Relaxed structures from a DFT study of Cl substituting for Co at the coincidence interface of Si-terminated CoSi2(111) with Ta-terminated WC-type TaN(0001)

They can include metastable forms and reference structures, such as a clean host or a free molecule. Learned potentials proposed many of the starting structures, and made any amorphous part.

A periodic cell (ClCo34N36Si70Ta48), relaxed in r2SCAN with the first 45 atoms held:
189
Lattice="9.3964 3.255 0 -7.5171 6.51 0 -0.1639 0.9145 26.5371" pbc="T T T"
Si 1.687 0.742 0.128
Si -0.131 4.011 0.103
Si 3.576 4.045 0.129
Si 7.318 3.988 0.099
Si -3.946 4.058 0.101
Si -2.024 7.272 0.135
Si 1.707 7.274 0.096
N 1.868 2.199 21.622
N -0.972 2.737 21.575
N 6.531 3.838 21.599
N 3.727 4.382 21.619
N 0.939 4.903 21.608
N -1.88 5.462 21.583
N -4.708 6.033 21.604
N 5.61 6.568 21.572
N -2.832 8.194 21.626
N 2.803 7.103 21.67
N -0.011 7.632 21.677
N 1.852 9.805 21.669
Ta 0.573 3.221 23.025
Ta 5.259 4.99 23.018
Ta -3.072 6.56 23.031
Ta -2.212 3.837 23.082
Ta 8.086 4.396 23.073
Ta 2.438 5.461 23.113
Ta -0.325 5.97 23.085
Ta -5.94 7.055 23.11
Ta 4.397 7.661 23.074
Ta -1.253 8.77 23.114
Ta 3.425 2.756 23.169
Ta 1.547 8.18 23.328
Si 5.187 3.729 25.204
Si 1.699 3.808 25.207
Si 3.328 7.011 25.234
Si -0.369 7.232 25.238
Si -4.138 7.261 25.209
Si 1.672 10.322 25.232
Si -2.219 3.852 25.54
Co -0.35 2.758 25.626
Co -2.204 6.015 25.647
Co 5.301 6.028 25.629
Co -5.937 5.936 25.697
Co 1.456 6.027 25.702
Co -0.284 9.345 25.703
Co 3.421 2.764 26.134
Si -0.204 1.824 1.556
Si -2.064 5.094 1.564
Si 1.675 5.09 1.572
Si 5.439 5.101 1.559
Si 3.565 8.335 1.568
Si -0.189 8.353 1.574
Si 3.553 1.828 1.782
Co -3.946 4.005 2.327
Co -0.205 3.99 2.327
Co 7.311 4.012 2.328
Co 1.68 7.254 2.325
Co 1.642 0.721 2.36
Co 3.56 4.037 2.358
Co -2.048 7.245 2.362
Si -2.086 2.914 3.131
Si 1.662 2.913 3.112
Si 5.442 2.924 3.13
Si -0.184 6.149 3.11
Si -3.96 6.158 3.127
Si 3.562 6.196 3.104
Si 1.646 9.411 3.117
Si -3.983 3.991 4.63
Si -0.248 3.972 4.63
Si 3.525 3.974 4.647
Si 7.279 3.99 4.634
Si -5.878 7.218 4.649
Si -2.116 7.247 4.65
Si 1.645 7.228 4.624
Co -2.13 2.9 5.432
Co 1.637 2.874 5.38
Co 5.401 2.908 5.411
Co -0.249 6.145 5.382
Co 3.537 6.147 5.374
Co -3.988 6.158 5.405
Co 1.631 9.388 5.391
Si -0.248 1.796 6.13
Si 1.642 5.055 6.069
Si -0.246 8.312 6.143
Si 3.523 8.31 6.122
Si 3.517 1.812 6.163
Si -2.124 5.064 6.177
Si 5.393 5.066 6.206
Si 1.591 2.842 7.65
Si -0.287 6.133 7.649
Si 3.507 6.1 7.646
Si -2.191 2.883 7.711
Si 5.38 2.914 7.673
Si -4.017 6.153 7.675
Si 1.619 9.357 7.658
Co 1.594 5.03 8.317
Co -0.327 1.751 8.426
Co -0.29 8.309 8.445
Co 3.527 8.252 8.407
Co 3.508 1.839 8.476
Co -2.162 5.069 8.521
Co 5.339 5.042 8.569
Si -5.914 7.197 9.062
Si 1.616 7.21 9.121
Si -0.268 3.903 9.162
Si -2.152 7.24 9.152
Si -4.029 3.942 9.291
Si 7.207 3.948 9.274
Si 3.45 3.982 9.262
Si 1.554 5.059 10.423
Si 3.461 8.244 10.626
Si -0.171 8.322 10.642
Si -0.302 1.678 10.672
Si 3.475 1.816 10.716
Si -2.104 4.794 10.697
Si 5.283 5.046 10.851
Co -5.91 7.143 11.278
Co 1.596 7.204 11.433
Co -0.249 3.792 11.498
Co 7.049 3.746 11.786
Co -3.848 3.921 11.816
Co 3.248 4.225 11.878
Si 5.027 2.888 12.149
Si -2.037 2.621 12.193
Si 1.63 2.583 12.241
Si 1.67 9.423 12.207
Si 3.53 6.41 12.279
Si -4.462 5.989 12.362
Si 1.026 5.247 12.549
Cl -1.559 6.817 12.58
Ta 5.336 4.945 14.174
Ta 8.125 4.356 14.338
Ta -5.958 7.114 14.264
Ta -1.251 8.711 14.347
Ta 3.432 2.795 14.355
Ta 0.564 3.347 14.403
Ta -2.212 3.862 14.407
Ta 4.426 7.652 14.429
Ta 1.587 8.13 14.399
Ta 2.553 5.481 14.48
Ta -0.337 6.06 14.486
Ta -3.115 6.594 14.457
N 1.862 2.231 15.817
N -0.963 2.756 15.842
N 6.57 3.847 15.775
N 3.777 4.381 15.829
N -4.706 6.038 15.842
N 5.649 6.555 15.834
N 1.876 9.807 15.804
N 0.934 4.941 15.892
N -1.887 5.484 15.911
N 2.836 7.11 15.893
N 0.012 7.655 15.894
N -2.818 8.216 15.858
Ta 5.322 4.93 17.248
Ta 3.436 2.765 17.276
Ta 0.618 3.3 17.288
Ta -2.198 3.845 17.29
Ta 8.137 4.386 17.262
Ta 2.506 5.475 17.316
Ta -0.316 6.022 17.328
Ta -3.143 6.572 17.304
Ta -5.964 7.108 17.265
Ta 4.38 7.649 17.298
Ta 1.564 8.193 17.308
Ta -1.258 8.737 17.283
N 1.871 2.213 18.729
N -0.953 2.75 18.725
N 6.565 3.846 18.715
N 3.751 4.385 18.73
N 0.934 4.928 18.746
N -1.888 5.474 18.741
N -4.715 6.023 18.731
N 5.626 6.556 18.721
N -2.828 8.197 18.738
N 1.868 9.812 18.739
N 2.807 7.107 18.758
N -0.004 7.652 18.757
Ta 3.431 2.758 20.193
Ta 0.615 3.294 20.171
Ta -2.207 3.841 20.167
Ta 8.123 4.376 20.176
Ta 5.306 4.927 20.158
Ta 2.494 5.473 20.201
Ta -0.317 6.014 20.199
Ta -3.145 6.562 20.176
Ta -5.97 7.098 20.19
Ta 4.367 7.65 20.186
Ta 1.552 8.185 20.243
Ta -1.266 8.725 20.195

A periodic cell (ClCo34N36Si70Ta48), relaxed in r2SCAN with the first 45 atoms held:
189
Lattice="9.3964 3.255 0 -7.5171 6.51 0 -0.1639 0.9145 26.5371" pbc="T T T"
Si 1.687 0.742 0.128
Si -0.131 4.011 0.103
Si 3.576 4.045 0.129
Si 7.318 3.988 0.099
Si -3.946 4.058 0.101
Si -2.024 7.272 0.135
Si 1.707 7.274 0.096
N 1.868 2.199 21.622
N -0.972 2.737 21.575
N 6.531 3.838 21.599
N 3.727 4.382 21.619
N 0.939 4.903 21.608
N -1.88 5.462 21.583
N -4.708 6.033 21.604
N 5.61 6.568 21.572
N -2.832 8.194 21.626
N 2.803 7.103 21.67
N -0.011 7.632 21.677
N 1.852 9.805 21.669
Ta 0.573 3.221 23.025
Ta 5.259 4.99 23.018
Ta -3.072 6.56 23.031
Ta -2.212 3.837 23.082
Ta 8.086 4.396 23.073
Ta 2.438 5.461 23.113
Ta -0.325 5.97 23.085
Ta -5.94 7.055 23.11
Ta 4.397 7.661 23.074
Ta -1.253 8.77 23.114
Ta 3.425 2.756 23.169
Ta 1.547 8.18 23.328
Si 5.187 3.729 25.204
Si 1.699 3.808 25.207
Si 3.328 7.011 25.234
Si -0.369 7.232 25.238
Si -4.138 7.261 25.209
Si 1.672 10.322 25.232
Si -2.219 3.852 25.54
Co -0.35 2.758 25.626
Co -2.204 6.015 25.647
Co 5.301 6.028 25.629
Co -5.937 5.936 25.697
Co 1.456 6.027 25.702
Co -0.284 9.345 25.703
Co 3.421 2.764 26.134
Si -0.192 1.822 1.554
Si -2.056 5.086 1.561
Si 1.684 5.086 1.572
Si 5.447 5.096 1.559
Si -0.177 8.346 1.573
Si 3.575 8.333 1.569
Si 3.567 1.827 1.78
Co -3.939 3.997 2.329
Co -0.196 3.984 2.323
Co 7.325 4.006 2.323
Co 1.695 7.25 2.329
Co 1.656 0.722 2.359
Co 3.568 4.037 2.361
Co -2.035 7.235 2.361
Si -2.074 2.907 3.128
Si 1.674 2.912 3.122
Si 5.456 2.919 3.112
Si -0.167 6.141 3.106
Si -3.948 6.152 3.122
Si 3.573 6.191 3.125
Si 1.664 9.408 3.111
Si -3.963 3.97 4.634
Si -0.225 3.955 4.623
Si 7.31 3.978 4.625
Si -5.842 7.221 4.648
Si -2.088 7.229 4.647
Si 1.677 7.221 4.631
Si 3.538 3.969 4.652
Co -2.105 2.874 5.423
Co 1.65 2.874 5.396
Co 5.427 2.896 5.381
Co -3.96 6.14 5.399
Co -0.213 6.121 5.372
Co 3.557 6.134 5.408
Co 1.675 9.399 5.383
Si 3.545 1.802 6.131
Si 1.665 5.046 6.122
Si -0.21 8.3 6.077
Si 3.552 8.305 6.133
Si -0.225 1.791 6.172
Si -2.09 5.043 6.156
Si 5.42 5.042 6.205
Si 5.41 2.88 7.65
Si -0.228 6.088 7.642
Si -2.154 2.855 7.695
Si 1.61 2.852 7.665
Si -3.968 6.123 7.669
Si 3.562 6.083 7.684
Si 1.671 9.368 7.655
Co -0.225 8.266 8.326
Co 3.528 1.819 8.415
Co 1.664 5.022 8.402
Co 3.574 8.251 8.427
Co -0.299 1.772 8.505
Co -2.106 5.007 8.481
Co 5.402 4.992 8.57
Si -5.868 7.187 9.063
Si -2.135 7.212 9.149
Si 1.682 7.194 9.141
Si -0.208 3.961 9.205
Si -3.984 3.904 9.271
Si 3.492 3.946 9.28
Si 7.255 3.883 9.262
Si -0.242 8.2 10.432
Si 3.465 1.737 10.627
Si 1.645 5.084 10.617
Si -0.3 1.779 10.731
Si -2.265 5.12 10.666
Si 3.558 8.237 10.675
Si 5.338 4.897 10.847
Co -5.932 7.157 11.281
Co -2.176 7.208 11.487
Co 1.689 7.199 11.47
Co -3.805 3.827 11.764
Co 3.295 4.068 11.795
Co 6.979 3.481 11.921
Si -2.071 2.437 12.14
Si -4.174 6.091 12.2
Si 3.591 6.254 12.187
Si 1.738 9.449 12.223
Si 1.815 2.5 12.349
Si 4.933 2.744 12.303
Si -0.177 7.552 12.546
Cl -0.389 4.564 12.613
Ta 5.316 4.949 14.176
Ta -2.166 3.872 14.343
Ta -5.95 7.112 14.262
Ta 4.436 7.666 14.338
Ta 3.415 2.814 14.435
Ta 8.127 4.362 14.357
Ta 2.512 5.477 14.395
Ta -3.093 6.622 14.416
Ta 1.578 8.137 14.413
Ta 0.591 3.316 14.459
Ta -0.336 5.992 14.5
Ta -1.273 8.754 14.456
N 1.862 2.215 15.844
N 6.566 3.869 15.819
N 3.75 4.419 15.833
N -4.697 6.034 15.808
N 5.637 6.566 15.774
N 2.833 7.096 15.848
N 1.878 9.804 15.823
N -0.969 2.754 15.854
N 0.936 4.934 15.914
N -1.897 5.488 15.897
N -0.003 7.648 15.898
N -2.838 8.217 15.89
Ta 5.316 4.942 17.246
Ta 3.433 2.769 17.3
Ta 0.611 3.298 17.304
Ta -2.208 3.846 17.274
Ta 8.133 4.388 17.274
Ta 2.501 5.483 17.299
Ta -0.323 6.022 17.331
Ta -3.148 6.567 17.296
Ta -5.964 7.099 17.267
Ta 4.378 7.651 17.264
Ta 1.563 8.191 17.307
Ta -1.262 8.74 17.312
N 1.868 2.21 18.736
N -0.96 2.753 18.728
N 6.561 3.852 18.725
N 3.746 4.394 18.73
N 0.933 4.931 18.746
N -1.894 5.471 18.738
N -4.716 6.018 18.725
N 5.621 6.561 18.711
N 2.808 7.108 18.748
N -2.833 8.194 18.746
N 1.867 9.81 18.742
N -0.005 7.65 18.764
Ta 3.429 2.76 20.198
Ta 0.613 3.295 20.174
Ta -2.21 3.842 20.163
Ta 8.122 4.376 20.18
Ta 5.304 4.93 20.158
Ta 2.493 5.475 20.199
Ta -0.319 6.013 20.2
Ta -3.147 6.561 20.175
Ta -5.97 7.097 20.191
Ta 4.365 7.65 20.177
Ta 1.552 8.184 20.242
Ta -1.267 8.725 20.201

A periodic cell (ClCo34N36Si70Ta48), relaxed in r2SCAN with the first 45 atoms held:
189
Lattice="9.3964 3.255 0 -7.5171 6.51 0 -0.1639 0.9145 26.5371" pbc="T T T"
Si 1.687 0.742 0.128
Si -0.131 4.011 0.103
Si 3.576 4.045 0.129
Si 7.318 3.988 0.099
Si -3.946 4.058 0.101
Si -2.024 7.272 0.135
Si 1.707 7.274 0.096
N 1.868 2.199 21.622
N -0.972 2.737 21.575
N 6.531 3.838 21.599
N 3.727 4.382 21.619
N 0.939 4.903 21.608
N -1.88 5.462 21.583
N -4.708 6.033 21.604
N 5.61 6.568 21.572
N -2.832 8.194 21.626
N 2.803 7.103 21.67
N -0.011 7.632 21.677
N 1.852 9.805 21.669
Ta 0.573 3.221 23.025
Ta 5.259 4.99 23.018
Ta -3.072 6.56 23.031
Ta -2.212 3.837 23.082
Ta 8.086 4.396 23.073
Ta 2.438 5.461 23.113
Ta -0.325 5.97 23.085
Ta -5.94 7.055 23.11
Ta 4.397 7.661 23.074
Ta -1.253 8.77 23.114
Ta 3.425 2.756 23.169
Ta 1.547 8.18 23.328
Si 5.187 3.729 25.204
Si 1.699 3.808 25.207
Si 3.328 7.011 25.234
Si -0.369 7.232 25.238
Si -4.138 7.261 25.209
Si 1.672 10.322 25.232
Si -2.219 3.852 25.54
Co -0.35 2.758 25.626
Co -2.204 6.015 25.647
Co 5.301 6.028 25.629
Co -5.937 5.936 25.697
Co 1.456 6.027 25.702
Co -0.284 9.345 25.703
Co 3.421 2.764 26.134
Si -0.191 1.823 1.556
Si -2.051 5.092 1.564
Si 1.693 5.089 1.575
Si 5.449 5.097 1.56
Si -0.173 8.346 1.575
Si 3.576 8.338 1.57
Si 3.571 1.83 1.782
Co -3.938 4.003 2.323
Co -0.186 3.991 2.322
Co 7.325 4.002 2.326
Co 1.702 7.252 2.328
Co 1.654 0.726 2.361
Co 3.579 4.036 2.368
Co -2.029 7.239 2.367
Si -2.068 2.911 3.098
Si 1.684 2.915 3.123
Si 5.46 2.918 3.142
Si -0.158 6.15 3.112
Si -3.946 6.159 3.113
Si 3.579 6.192 3.129
Si 1.665 9.406 3.127
Si -3.964 3.981 4.624
Si -0.205 3.975 4.623
Si 7.32 3.967 4.63
Si 1.693 7.227 4.63
Si 3.568 3.977 4.663
Si -5.856 7.235 4.651
Si -2.073 7.24 4.657
Co -2.094 2.879 5.374
Co 1.669 2.897 5.399
Co 5.453 2.891 5.434
Co -0.185 6.146 5.383
Co 3.571 6.144 5.415
Co -3.975 6.157 5.382
Co 1.671 9.383 5.407
Si -0.215 1.8 6.122
Si 3.553 1.811 6.142
Si -2.084 5.059 6.066
Si 1.683 5.058 6.157
Si 5.439 5.052 6.203
Si -0.198 8.301 6.185
Si 3.559 8.311 6.161
Si -2.128 2.86 7.649
Si -0.201 6.125 7.649
Si 1.642 2.873 7.666
Si 5.45 2.891 7.707
Si 3.573 6.091 7.681
Si -3.988 6.153 7.652
Si 1.675 9.349 7.677
Co -2.097 5.045 8.315
Co -0.278 1.758 8.41
Co 3.542 1.836 8.434
Co 1.684 5.044 8.473
Co 3.579 8.245 8.476
Co -0.19 8.266 8.527
Co 5.432 5.042 8.564
Si -0.224 3.924 9.13
Si -5.863 7.213 9.06
Si -2.148 7.21 9.175
Si 1.693 7.188 9.151
Si -3.936 3.948 9.261
Si 7.28 3.927 9.291
Si 3.557 3.961 9.278
Si -2.052 5.031 10.418
Si -0.258 1.764 10.633
Si 3.453 1.793 10.68
Si 1.633 4.851 10.658
Si 3.561 8.203 10.721
Si -0.455 8.302 10.705
Si 5.454 5.03 10.844
Co -5.932 7.159 11.274
Co -0.235 3.888 11.445
Co -2.264 7.189 11.522
Co 7.169 3.727 11.814
Co -3.663 3.93 11.847
Co 3.446 4.12 11.789
Si 1.648 2.706 12.206
Si 5.15 2.817 12.188
Si -4.269 6.156 12.24
Si 3.692 6.298 12.156
Si -1.888 2.594 12.276
Si 1.744 9.683 12.342
Cl 0.953 6.759 12.543
Si -1.74 5.305 12.566
Ta 5.314 4.934 14.174
Ta 3.415 2.809 14.332
Ta 2.476 5.492 14.341
Ta -5.955 7.127 14.267
Ta 0.551 3.333 14.402
Ta 8.109 4.37 14.416
Ta -3.088 6.61 14.421
Ta 4.398 7.662 14.357
Ta 1.576 8.175 14.446
Ta -1.247 8.748 14.405
Ta -2.233 3.826 14.485
Ta -0.275 6.028 14.47
N 1.861 2.233 15.801
N 6.551 3.845 15.831
N 3.744 4.403 15.772
N -4.701 6.036 15.824
N 5.6 6.554 15.83
N -2.825 8.219 15.85
N 1.879 9.818 15.837
N -0.964 2.748 15.887
N 0.928 4.926 15.887
N -1.881 5.486 15.893
N 2.824 7.095 15.853
N -0.002 7.653 15.909
Ta 5.303 4.933 17.247
Ta 3.429 2.768 17.264
Ta 0.614 3.3 17.29
Ta -2.213 3.846 17.307
Ta 8.129 4.387 17.294
Ta 2.498 5.476 17.28
Ta -0.323 6.019 17.324
Ta -3.148 6.569 17.293
Ta -5.96 7.107 17.265
Ta 4.37 7.651 17.276
Ta 1.562 8.19 17.316
Ta -1.268 8.734 17.298
N 1.87 2.214 18.726
N -0.957 2.753 18.736
N 6.555 3.846 18.724
N 3.741 4.388 18.718
N 0.934 4.928 18.739
N -1.892 5.476 18.742
N -4.717 6.021 18.726
N 5.613 6.557 18.721
N 2.804 7.103 18.749
N -2.837 8.196 18.736
N 1.867 9.81 18.746
N -0.008 7.649 18.76
Ta 3.428 2.759 20.189
Ta 0.615 3.294 20.171
Ta -2.211 3.842 20.17
Ta 8.121 4.375 20.184
Ta 5.3 4.927 20.158
Ta 2.492 5.473 20.193
Ta -0.319 6.013 20.198
Ta -3.148 6.562 20.173
Ta -5.97 7.098 20.189
Ta 4.363 7.65 20.181
Ta 1.551 8.183 20.243
Ta -1.269 8.724 20.198

A periodic cell (ClCo34N36Si70Ta48), relaxed in r2SCAN with the first 45 atoms held:
189
Lattice="9.3964 3.255 0 -7.5171 6.51 0 -0.1639 0.9145 26.5371" pbc="T T T"
Si 1.687 0.742 0.128
Si -0.131 4.011 0.103
Si 3.576 4.045 0.129
Si 7.318 3.988 0.099
Si -3.946 4.058 0.101
Si -2.024 7.272 0.135
Si 1.707 7.274 0.096
N 1.868 2.199 21.622
N -0.972 2.737 21.575
N 6.531 3.838 21.599
N 3.727 4.382 21.619
N 0.939 4.903 21.608
N -1.88 5.462 21.583
N -4.708 6.033 21.604
N 5.61 6.568 21.572
N -2.832 8.194 21.626
N 2.803 7.103 21.67
N -0.011 7.632 21.677
N 1.852 9.805 21.669
Ta 0.573 3.221 23.025
Ta 5.259 4.99 23.018
Ta -3.072 6.56 23.031
Ta -2.212 3.837 23.082
Ta 8.086 4.396 23.073
Ta 2.438 5.461 23.113
Ta -0.325 5.97 23.085
Ta -5.94 7.055 23.11
Ta 4.397 7.661 23.074
Ta -1.253 8.77 23.114
Ta 3.425 2.756 23.169
Ta 1.547 8.18 23.328
Si 5.187 3.729 25.204
Si 1.699 3.808 25.207
Si 3.328 7.011 25.234
Si -0.369 7.232 25.238
Si -4.138 7.261 25.209
Si 1.672 10.322 25.232
Si -2.219 3.852 25.54
Co -0.35 2.758 25.626
Co -2.204 6.015 25.647
Co 5.301 6.028 25.629
Co -5.937 5.936 25.697
Co 1.456 6.027 25.702
Co -0.284 9.345 25.703
Co 3.421 2.764 26.134
Si -0.201 1.914 1.562
Si -5.836 5.169 1.573
Si -2.068 5.181 1.566
Si 1.677 5.185 1.571
Si 5.434 5.197 1.56
Si -0.196 8.439 1.575
Si 3.552 1.957 1.782
Co -3.953 4.12 2.332
Co -0.201 4.102 2.324
Co 7.307 4.117 2.323
Co 1.675 7.362 2.33
Co 1.647 0.832 2.361
Co 3.56 4.162 2.37
Co -2.057 7.346 2.364
Si -2.085 3.041 3.101
Si 1.666 3.044 3.114
Si 5.44 3.046 3.118
Si -3.965 6.295 3.146
Si -0.186 6.277 3.117
Si 3.557 6.332 3.132
Si 1.645 9.535 3.111
Si -4.002 4.237 4.639
Si -0.233 4.213 4.626
Si 7.275 4.216 4.627
Si 1.629 7.463 4.634
Si 1.642 0.963 4.656
Si 3.518 4.243 4.658
Si -2.127 7.467 4.655
Co 1.65 3.149 5.384
Co 5.388 3.139 5.392
Co -2.122 3.161 5.376
Co -4.005 6.418 5.443
Co -0.252 6.383 5.398
Co 3.512 6.433 5.415
Co 1.635 9.642 5.386
Si -0.245 2.069 6.085
Si 1.636 5.332 6.148
Si 5.398 5.328 6.093
Si -0.25 8.574 6.124
Si 3.505 2.092 6.205
Si -5.885 5.349 6.19
Si -2.133 5.334 6.183
Si 5.314 3.24 7.661
Si -2.181 3.279 7.657
Si 1.623 3.259 7.653
Si -4.02 6.54 7.712
Si -0.301 6.482 7.676
Si 3.477 6.536 7.687
Si 1.6 9.755 7.655
Co -0.28 2.21 8.34
Co 1.604 5.42 8.448
Co 5.342 5.414 8.355
Co -0.337 8.667 8.41
Co -2.184 5.448 8.534
Co -5.883 5.483 8.532
Co 3.455 2.214 8.556
Si 1.576 7.622 9.049
Si 7.233 4.343 9.092
Si 1.586 1.159 9.242
Si -0.278 4.401 9.24
Si -4.031 4.312 9.262
Si 3.469 4.402 9.262
Si -2.207 7.634 9.281
Si -0.291 2.255 10.448
Si 5.386 5.42 10.548
Si 1.538 5.619 10.672
Si -0.428 8.772 10.654
Si 3.377 2.367 10.829
Si -5.871 5.546 10.754
Si -2.112 5.589 10.759
Co 1.529 7.843 11.249
Co 7.261 4.383 11.384
Co -0.33 4.604 11.707
Co 3.594 4.656 11.759
Co -2.397 7.677 11.806
Co 1.421 1.601 11.887
Si 5.389 3.362 12.142
Si 1.703 3.76 12.223
Si -4.386 6.649 12.205
Si -0.24 6.91 12.224
Si 1.622 9.799 12.247
Si 3.055 6.789 12.31
Si -0.952 2.623 12.528
Cl -3.626 3.547 12.729
Ta 3.45 2.673 14.175
Ta 5.32 4.867 14.328
Ta 1.546 8.045 14.279
Ta -1.257 8.61 14.344
Ta 0.634 3.21 14.437
Ta 8.108 4.264 14.421
Ta 2.52 5.343 14.374
Ta -3.085 6.494 14.413
Ta -5.979 7.024 14.37
Ta 4.379 7.647 14.425
Ta -2.132 3.844 14.471
Ta -0.309 5.873 14.474
N 1.896 2.142 15.817
N 6.541 3.773 15.824
N 3.774 4.312 15.79
N 2.816 7.03 15.818
N 0.002 7.567 15.835
N -2.816 8.128 15.801
N 1.866 9.735 15.84
N -0.951 2.688 15.888
N 0.962 4.85 15.892
N -1.876 5.421 15.921
N -4.701 5.982 15.857
N 5.634 6.504 15.858
Ta 3.444 2.707 17.248
Ta 0.626 3.246 17.3
Ta -2.201 3.795 17.314
Ta 8.131 4.329 17.291
Ta 5.315 4.878 17.264
Ta 2.507 5.421 17.283
Ta -0.309 5.968 17.316
Ta -3.141 6.516 17.296
Ta -5.96 7.049 17.283
Ta 4.374 7.598 17.289
Ta 1.559 8.134 17.282
Ta -1.26 8.677 17.274
N 1.88 2.176 18.727
N -0.951 2.714 18.736
N 6.561 3.804 18.725
N 3.747 4.345 18.719
N 0.94 4.893 18.74
N -1.886 5.443 18.743
N -4.712 5.984 18.733
N 5.619 6.522 18.726
N 2.803 7.067 18.741
N -0.004 7.612 18.745
N -2.83 8.159 18.725
N 1.866 9.767 18.742
Ta 3.432 2.739 20.186
Ta 0.618 3.275 20.173
Ta -2.208 3.823 20.172
Ta 8.123 4.355 20.184
Ta 5.303 4.906 20.161
Ta 2.494 5.453 20.192
Ta -0.316 5.995 20.195
Ta -3.145 6.544 20.174
Ta -5.969 7.078 20.193
Ta 4.363 7.63 20.183
Ta 1.551 8.164 20.236
Ta -1.266 8.704 20.192

A periodic cell (ClCo34N36Si70Ta48), relaxed in r2SCAN with the first 45 atoms held:
189
Lattice="9.3964 3.255 0 -7.5171 6.51 0 -0.1639 0.9145 26.5371" pbc="T T T"
Si 1.687 0.742 0.128
Si -0.131 4.011 0.103
Si 3.576 4.045 0.129
Si 7.318 3.988 0.099
Si -3.946 4.058 0.101
Si -2.024 7.272 0.135
Si 1.707 7.274 0.096
N 1.868 2.199 21.622
N -0.972 2.737 21.575
N 6.531 3.838 21.599
N 3.727 4.382 21.619
N 0.939 4.903 21.608
N -1.88 5.462 21.583
N -4.708 6.033 21.604
N 5.61 6.568 21.572
N -2.832 8.194 21.626
N 2.803 7.103 21.67
N -0.011 7.632 21.677
N 1.852 9.805 21.669
Ta 0.573 3.221 23.025
Ta 5.259 4.99 23.018
Ta -3.072 6.56 23.031
Ta -2.212 3.837 23.082
Ta 8.086 4.396 23.073
Ta 2.438 5.461 23.113
Ta -0.325 5.97 23.085
Ta -5.94 7.055 23.11
Ta 4.397 7.661 23.074
Ta -1.253 8.77 23.114
Ta 3.425 2.756 23.169
Ta 1.547 8.18 23.328
Si 5.187 3.729 25.204
Si 1.699 3.808 25.207
Si 3.328 7.011 25.234
Si -0.369 7.232 25.238
Si -4.138 7.261 25.209
Si 1.672 10.322 25.232
Si -2.219 3.852 25.54
Co -0.35 2.758 25.626
Co -2.204 6.015 25.647
Co 5.301 6.028 25.629
Co -5.937 5.936 25.697
Co 1.456 6.027 25.702
Co -0.284 9.345 25.703
Co 3.421 2.764 26.134
Si -0.191 1.81 1.546
Si 5.449 5.081 1.546
Si -2.05 5.076 1.553
Si 1.69 5.074 1.562
Si -0.175 8.336 1.564
Si 3.576 8.322 1.558
Si 3.57 1.807 1.776
Co 1.656 0.707 2.346
Co -3.934 3.983 2.308
Co -0.187 3.973 2.315
Co 3.574 4.015 2.346
Co 7.324 3.992 2.312
Co 1.697 7.237 2.312
Co -2.029 7.224 2.35
Si -2.066 2.893 3.086
Si 1.68 2.892 3.099
Si 5.46 2.901 3.107
Si -3.943 6.136 3.081
Si -0.162 6.13 3.081
Si 3.577 6.174 3.079
Si 1.662 9.391 3.088
Si -3.957 3.948 4.599
Si -0.212 3.927 4.61
Si 3.556 3.925 4.627
Si 7.308 3.937 4.608
Si -5.854 7.186 4.625
Si -2.077 7.205 4.63
Si 1.68 7.187 4.602
Co -3.96 6.123 5.338
Co -0.202 6.101 5.347
Co 3.57 6.093 5.34
Co -2.103 2.843 5.367
Co 1.671 2.832 5.37
Co 5.437 2.858 5.382
Co 1.659 9.348 5.356
Si 3.559 8.266 6.048
Si -0.221 1.753 6.093
Si 3.558 1.764 6.13
Si -2.087 5.013 6.085
Si 1.679 5.01 6.055
Si -0.211 8.262 6.119
Si 5.429 5.011 6.156
Si -2.136 2.804 7.63
Si 1.651 2.781 7.627
Si 5.426 2.836 7.638
Si 3.554 6.027 7.604
Si -3.969 6.083 7.586
Si -0.223 6.053 7.606
Si 1.656 9.291 7.614
Co 1.656 4.956 8.315
Co 3.586 8.197 8.306
Co -0.286 1.685 8.383
Co 3.575 1.73 8.444
Co -2.12 4.984 8.377
Co -0.242 8.215 8.423
Co 5.399 4.972 8.513
Si -5.865 7.14 9.012
Si 1.681 7.138 9.033
Si -0.209 3.861 9.093
Si -2.094 7.131 9.08
Si 7.273 3.836 9.224
Si -3.982 3.878 9.199
Si 3.502 3.895 9.25
Si -2.072 4.768 10.508
Si 1.609 4.958 10.501
Si 3.524 8.285 10.461
Si -0.244 1.664 10.588
Si -0.177 8.196 10.649
Si 3.474 1.795 10.67
Si 5.6 5.011 10.712
Co -5.863 7.096 11.245
Co 1.7 7.169 11.297
Co -0.197 3.812 11.45
Co -3.771 3.775 11.807
Co 7.012 3.592 11.869
Si -2.212 7.988 12.126
Si -1.917 2.522 12.238
Si 0.24 5.882 12.206
Si 1.698 9.415 12.154
Si 1.461 2.451 12.259
Si -4.321 5.95 12.321
Co -2 5.662 12.425
Si 3.477 6.967 12.42
Cl 3.68 4.295 12.651
Ta 5.369 4.981 14.296
Ta -5.959 7.077 14.261
Ta 3.413 2.75 14.406
Ta 0.55 3.366 14.385
Ta -2.207 3.892 14.401
Ta 8.125 4.366 14.375
Ta 2.44 5.485 14.4
Ta 1.559 8.14 14.363
Ta -1.231 8.769 14.423
Ta -3.124 6.62 14.49
Ta 4.44 7.679 14.504
Ta -0.351 6.068 14.552
N 1.851 2.228 15.807
N 6.57 3.875 15.836
N 3.747 4.412 15.825
N 1.881 9.8 15.815
N -0.958 2.77 15.851
N 0.929 4.945 15.901
N -1.916 5.494 15.917
N -4.715 6.052 15.885
N 5.653 6.552 15.877
N 2.811 7.099 15.867
N -0.01 7.684 15.915
N -2.823 8.232 15.889
Ta 3.427 2.776 17.291
Ta 0.613 3.307 17.29
Ta -2.204 3.852 17.305
Ta 8.136 4.395 17.28
Ta 5.312 4.938 17.275
Ta 2.495 5.483 17.303
Ta -0.325 6.032 17.343
Ta -3.153 6.579 17.326
Ta -5.97 7.111 17.277
Ta 4.37 7.651 17.316
Ta 1.556 8.198 17.311
Ta -1.265 8.75 17.314
N 1.865 2.218 18.735
N -0.954 2.756 18.732
N 6.562 3.855 18.734
N 3.74 4.393 18.735
N 0.931 4.931 18.748
N -4.722 6.027 18.744
N 5.62 6.562 18.736
N 1.864 9.815 18.746
N -1.892 5.478 18.754
N 2.798 7.109 18.76
N -0.006 7.658 18.77
N -2.835 8.204 18.753
Ta 3.427 2.761 20.199
Ta 0.613 3.296 20.174
Ta -2.209 3.844 20.174
Ta 8.122 4.378 20.183
Ta 5.302 4.93 20.168
Ta 2.491 5.476 20.202
Ta -0.319 6.016 20.204
Ta -3.148 6.564 20.184
Ta -5.973 7.101 20.195
Ta 4.362 7.652 20.192
Ta 1.55 8.187 20.246
Ta -1.268 8.728 20.205
